Relaxed crystal structures

MgHg2CdSe4 (I-42m), relaxed in r2SCAN:
{"group": "I-42m", "cell": {"a": 6.126, "c": 12.153}, "sites": [["Mg", "2a", 0, 0, 0], ["Hg", "4d", 0, 0.5, 0.25], ["Cd", "2b", 0, 0, 0.5], ["Se", "8i", 0.2445, 0.2445, 0.1208]]}
